Relaxed structures: Fm-3m TaC(100) on I4/mcm CuAl2(101)

10 cells of TaC(100) on 4 of CuAl2(101), with [011] along [010]; the film is strained by −2.6% and −4.9% in the plane and +1.0% along its normal. The learned potential PET-MAD placed the film on the substrate, for up to three pairs of terminations. DFT then relaxed up to 6 Å on each side of the interface, with the rest of the substrate held and the rest of the film rigid, and the same atoms of each slab alone.

The interface (56 Al, 60 C, 28 Cu and 60 Ta atoms), relaxed in r2SCAN+rVV10:
204
Lattice="-3.6867 4.721 0 -12.0909 -9.442 0 0 0 38.4" pbc="T T F"
Al -14.819 -5.69 6.67
Al -9.953 -5.69 6.67
Al -8.774 -0.969 6.67
Al -3.908 -0.969 6.67
Cu -14.004 -3.355 6.866
Cu -9.138 -3.355 6.866
Cu -7.959 1.366 6.866
Cu -3.093 1.366 6.866
Al -12.729 -7.466 7.242
Al -11.549 -2.745 7.242
Al -6.683 -2.745 7.242
Al -5.504 1.976 7.242
Al -12.805 -4.984 8.431
Al -7.938 -4.984 8.431
Al -6.759 -0.263 8.431
Al -1.893 -0.263 8.431
Cu -15.263 -4.357 8.787
Cu -10.396 -4.357 8.787
Cu -9.217 0.364 8.787
Cu -4.351 0.364 8.787
Al -10.39 -6.88 9.145
Al -9.21 -2.159 9.145
Al -4.344 -2.159 9.145
Al -3.165 2.562 9.145
Al -12.879 -7.489 10.297
Al -11.7 -2.768 10.297
Al -6.834 -2.768 10.297
Al -5.655 1.953 10.297
Cu -11.623 -5.285 10.66
Cu -10.444 -0.564 10.66
Cu -5.578 -0.564 10.66
Cu -4.398 4.157 10.66
Al -14.052 -4.609 10.985
Al -9.186 -4.609 10.985
Al -8.007 0.112 10.985
Al -3.141 0.112 10.985
Al -10.396 -6.909 12.17
Al -9.217 -2.188 12.17
Al -4.351 -2.188 12.17
Al -3.171 2.533 12.17
Cu -12.829 -6.219 12.51
Cu -7.963 -6.218 12.51
Cu -6.784 -1.498 12.51
Cu -1.918 -1.497 12.51
Al -11.569 -4.025 12.85
Al -6.703 -4.025 12.85
Al -5.524 0.696 12.85
Al -0.658 0.696 12.85
Al -14.079 -4.603 14
Al -9.215 -4.6 13.997
Al -8.032 0.13 13.979
Al -3.158 0.124 14.003
Cu -12.825 -2.422 14.374
Cu -7.966 -2.431 14.364
Cu -3.093 -2.402 14.373
Cu -1.911 2.328 14.387
Al -11.575 -6.431 14.726
Al -10.395 -1.754 14.71
Al -5.535 -1.762 14.697
Al -4.355 2.99 14.714
Al -0.639 0.678 15.845
Al -6.702 -4.064 15.924
Al -11.558 -4.05 15.931
Al -5.521 0.658 15.859
Cu -10.36 -8.072 16.19
Cu -9.149 -3.364 16.237
Cu -7.968 1.372 16.222
Cu -3.124 1.393 16.207
Al -9.172 -5.804 16.542
Al -7.884 -1.05 16.466
Al -13.905 -5.845 16.618
Al -2.921 -1.077 16.56
Al -10.448 -1.678 17.61
Al -5.486 -1.7 17.618
Al -4.308 3.021 17.962
Cu -11.535 -8.96 18.087
Al -11.7 -6.372 18.069
Cu -4.373 0.418 18.087
Al -12.789 -3.145 18.239
Cu -5.52 -4.302 18.255
Cu -10.294 -4.171 18.288
Al -7.768 -2.932 18.279
Al -1.916 1.255 18.277
Al -6.671 1.543 18.293
C -14.002 -3.89 20.011
C -4.926 -0.588 20.114
C -12.16 -6.261 20.26
C -9.777 -4.379 20.339
C -7.378 -2.486 20.312
C -11.623 -2.011 20.292
C -9.182 -0.106 20.329
C -2.46 1.313 20.31
C -6.771 1.767 20.318
C -4.35 3.637 20.272
Ta -14.292 -5.995 20.522
Ta -5.231 -2.695 20.543
Ta -9.513 -2.245 20.542
Ta -2.803 -0.824 20.523
Ta -4.623 1.53 20.546
Ta -12.425 -8.386 20.57
Ta -10.043 -6.48 20.578
Ta -7.632 -4.633 20.557
Ta -11.889 -4.144 20.593
Ta -7.064 -0.371 20.56
C -12.46 -8.386 22.709
C -10.049 -6.495 22.706
Ta -12.18 -6.262 22.712
C -14.306 -6.023 22.66
C -7.634 -4.606 22.678
Ta -9.757 -4.368 22.733
C -11.889 -4.137 22.722
Ta -14.016 -3.901 22.736
C -5.214 -2.72 22.683
Ta -7.348 -2.479 22.698
C -9.478 -2.247 22.683
Ta -11.611 -2.016 22.729
C -2.789 -0.827 22.655
Ta -4.923 -0.596 22.724
C -7.059 -0.351 22.665
Ta -9.194 -0.123 22.726
Ta -2.497 1.296 22.682
C -4.634 1.53 22.691
Ta -6.768 1.772 22.679
Ta -4.342 3.654 22.701
Ta -12.471 -8.386 24.902
Ta -10.05 -6.494 24.907
Ta -14.311 -6.027 24.891
Ta -7.63 -4.602 24.904
Ta -11.889 -4.134 24.912
Ta -5.212 -2.718 24.892
Ta -9.475 -2.243 24.902
Ta -2.794 -0.83 24.885
Ta -7.056 -0.355 24.888
Ta -4.638 1.53 24.894
C -12.181 -6.26 24.967
C -9.76 -4.369 24.975
C -14.024 -3.9 24.956
C -7.343 -2.48 24.963
C -11.604 -2.006 24.976
C -4.925 -0.593 24.954
C -9.186 -0.119 24.967
C -2.509 1.293 24.956
C -6.768 1.767 24.957
C -4.351 3.654 24.957
C -12.468 -8.383 27.198
C -10.05 -6.494 27.198
Ta -12.181 -6.258 27.198
C -14.311 -6.022 27.198
C -7.632 -4.606 27.198
Ta -9.763 -4.37 27.198
C -11.893 -4.134 27.198
Ta -14.024 -3.898 27.198
C -5.214 -2.718 27.198
Ta -7.344 -2.482 27.198
C -9.475 -2.246 27.198
Ta -11.606 -2.009 27.198
C -2.795 -0.829 27.198
Ta -4.926 -0.593 27.198
C -7.057 -0.357 27.198
Ta -9.188 -0.121 27.198
Ta -2.508 1.295 27.198
C -4.639 1.531 27.198
Ta -6.77 1.767 27.198
Ta -4.351 3.656 27.198
Ta -12.472 -8.382 29.393
Ta -10.053 -6.494 29.393
Ta -14.315 -6.022 29.393
Ta -7.635 -4.605 29.393
Ta -11.897 -4.133 29.393
Ta -5.217 -2.717 29.393
Ta -9.479 -2.245 29.393
Ta -2.799 -0.828 29.393
Ta -7.06 -0.356 29.393
Ta -4.642 1.532 29.393
C -12.186 -6.258 29.476
C -9.767 -4.369 29.476
C -14.029 -3.897 29.476
C -7.349 -2.481 29.476
C -11.611 -2.009 29.476
C -4.931 -0.592 29.476
C -9.193 -0.12 29.476
C -2.513 1.296 29.476
C -6.774 1.768 29.476
C -4.356 3.657 29.476
Ta -12.18 -6.255 31.558
Ta -9.762 -4.366 31.558
Ta -14.023 -3.894 31.558
Ta -7.343 -2.478 31.558
Ta -11.605 -2.006 31.558
Ta -4.925 -0.589 31.558
Ta -9.187 -0.117 31.558
Ta -2.507 1.299 31.558
Ta -6.769 1.771 31.558
Ta -4.35 3.66 31.558
C -12.468 -8.38 31.822
C -10.049 -6.491 31.822
C -14.311 -6.019 31.822
C -7.631 -4.603 31.822
C -11.893 -4.131 31.822
C -5.213 -2.715 31.822
C -9.475 -2.242 31.822
C -2.795 -0.826 31.822
C -7.056 -0.354 31.822
C -4.638 1.534 31.822

The strained slab of Fm-3m TaC(100) alone (60 C and 60 Ta atoms), relaxed in r2SCAN+rVV10:
120
Lattice="-3.6867 4.721 0 -12.0909 -9.442 0 0 0 25.6" pbc="T T F"
C -12.213 -6.258 7.053
C -9.795 -4.37 7.053
C -14.056 -3.898 7.053
C -7.377 -2.481 7.053
C -11.638 -2.009 7.053
C -4.958 -0.593 7.053
C -9.22 -0.121 7.053
C -2.54 1.295 7.053
C -6.802 1.767 7.053
C -4.384 3.656 7.053
Ta -12.5 -8.383 7.304
Ta -10.082 -6.494 7.304
Ta -14.344 -6.022 7.304
Ta -7.664 -4.606 7.304
Ta -11.925 -4.134 7.304
Ta -5.246 -2.718 7.304
Ta -9.507 -2.245 7.304
Ta -2.828 -0.829 7.304
Ta -7.089 -0.357 7.304
Ta -4.671 1.531 7.304
C -12.499 -8.383 9.385
C -10.081 -6.494 9.385
C -14.342 -6.022 9.385
C -7.662 -4.606 9.385
C -11.924 -4.134 9.385
C -5.244 -2.717 9.385
C -9.506 -2.245 9.385
C -2.826 -0.829 9.385
C -7.088 -0.357 9.385
C -4.669 1.531 9.385
Ta -12.212 -6.258 9.489
Ta -9.793 -4.37 9.489
Ta -14.055 -3.898 9.489
Ta -7.375 -2.482 9.489
Ta -11.637 -2.009 9.489
Ta -4.957 -0.593 9.489
Ta -9.219 -0.121 9.489
Ta -2.539 1.295 9.489
Ta -6.8 1.767 9.489
Ta -4.382 3.656 9.489
Ta -12.501 -8.383 11.623
Ta -10.082 -6.495 11.623
Ta -14.344 -6.023 11.623
Ta -7.664 -4.607 11.623
Ta -11.926 -4.134 11.623
Ta -5.246 -2.718 11.623
Ta -9.508 -2.246 11.623
Ta -2.828 -0.83 11.623
Ta -7.089 -0.358 11.623
Ta -4.671 1.531 11.623
C -12.213 -6.259 11.72
C -9.795 -4.371 11.72
C -14.056 -3.899 11.72
C -7.377 -2.482 11.72
C -11.638 -2.01 11.72
C -4.958 -0.594 11.72
C -9.22 -0.122 11.72
C -2.54 1.295 11.72
C -6.802 1.767 11.72
C -4.383 3.655 11.72
C -12.5 -8.383 13.933
C -10.082 -6.495 13.933
Ta -12.213 -6.258 13.933
C -14.344 -6.022 13.933
C -7.664 -4.606 13.933
Ta -9.795 -4.37 13.933
C -11.926 -4.134 13.933
Ta -14.056 -3.898 13.933
C -5.246 -2.718 13.933
Ta -7.377 -2.482 13.933
C -9.508 -2.246 13.933
Ta -11.638 -2.01 13.933
C -2.828 -0.829 13.933
Ta -4.958 -0.593 13.933
C -7.089 -0.357 13.933
Ta -9.22 -0.121 13.933
Ta -2.54 1.295 13.933
C -4.671 1.531 13.933
Ta -6.802 1.767 13.933
Ta -4.384 3.656 13.933
Ta -12.504 -8.382 16.128
Ta -10.086 -6.494 16.128
Ta -14.347 -6.022 16.128
Ta -7.668 -4.605 16.128
Ta -11.929 -4.133 16.128
Ta -5.249 -2.717 16.128
Ta -9.511 -2.245 16.128
Ta -2.831 -0.829 16.128
Ta -7.093 -0.356 16.128
Ta -4.675 1.532 16.128
C -12.218 -6.258 16.21
C -9.8 -4.369 16.21
C -14.061 -3.897 16.21
C -7.382 -2.481 16.21
C -11.643 -2.009 16.21
C -4.963 -0.592 16.21
C -9.225 -0.12 16.21
C -2.545 1.296 16.21
C -6.807 1.768 16.21
C -4.389 3.656 16.21
Ta -12.212 -6.255 18.293
Ta -9.794 -4.366 18.293
Ta -14.055 -3.894 18.293
Ta -7.376 -2.478 18.293
Ta -11.637 -2.006 18.293
Ta -4.957 -0.589 18.293
Ta -9.219 -0.117 18.293
Ta -2.539 1.299 18.293
Ta -6.801 1.771 18.293
Ta -4.383 3.659 18.293
C -12.5 -8.38 18.557
C -10.082 -6.491 18.557
C -14.343 -6.019 18.557
C -7.664 -4.603 18.557
C -11.925 -4.131 18.557
C -5.245 -2.715 18.557
C -9.507 -2.243 18.557
C -2.827 -0.826 18.557
C -7.089 -0.354 18.557
C -4.67 1.534 18.557
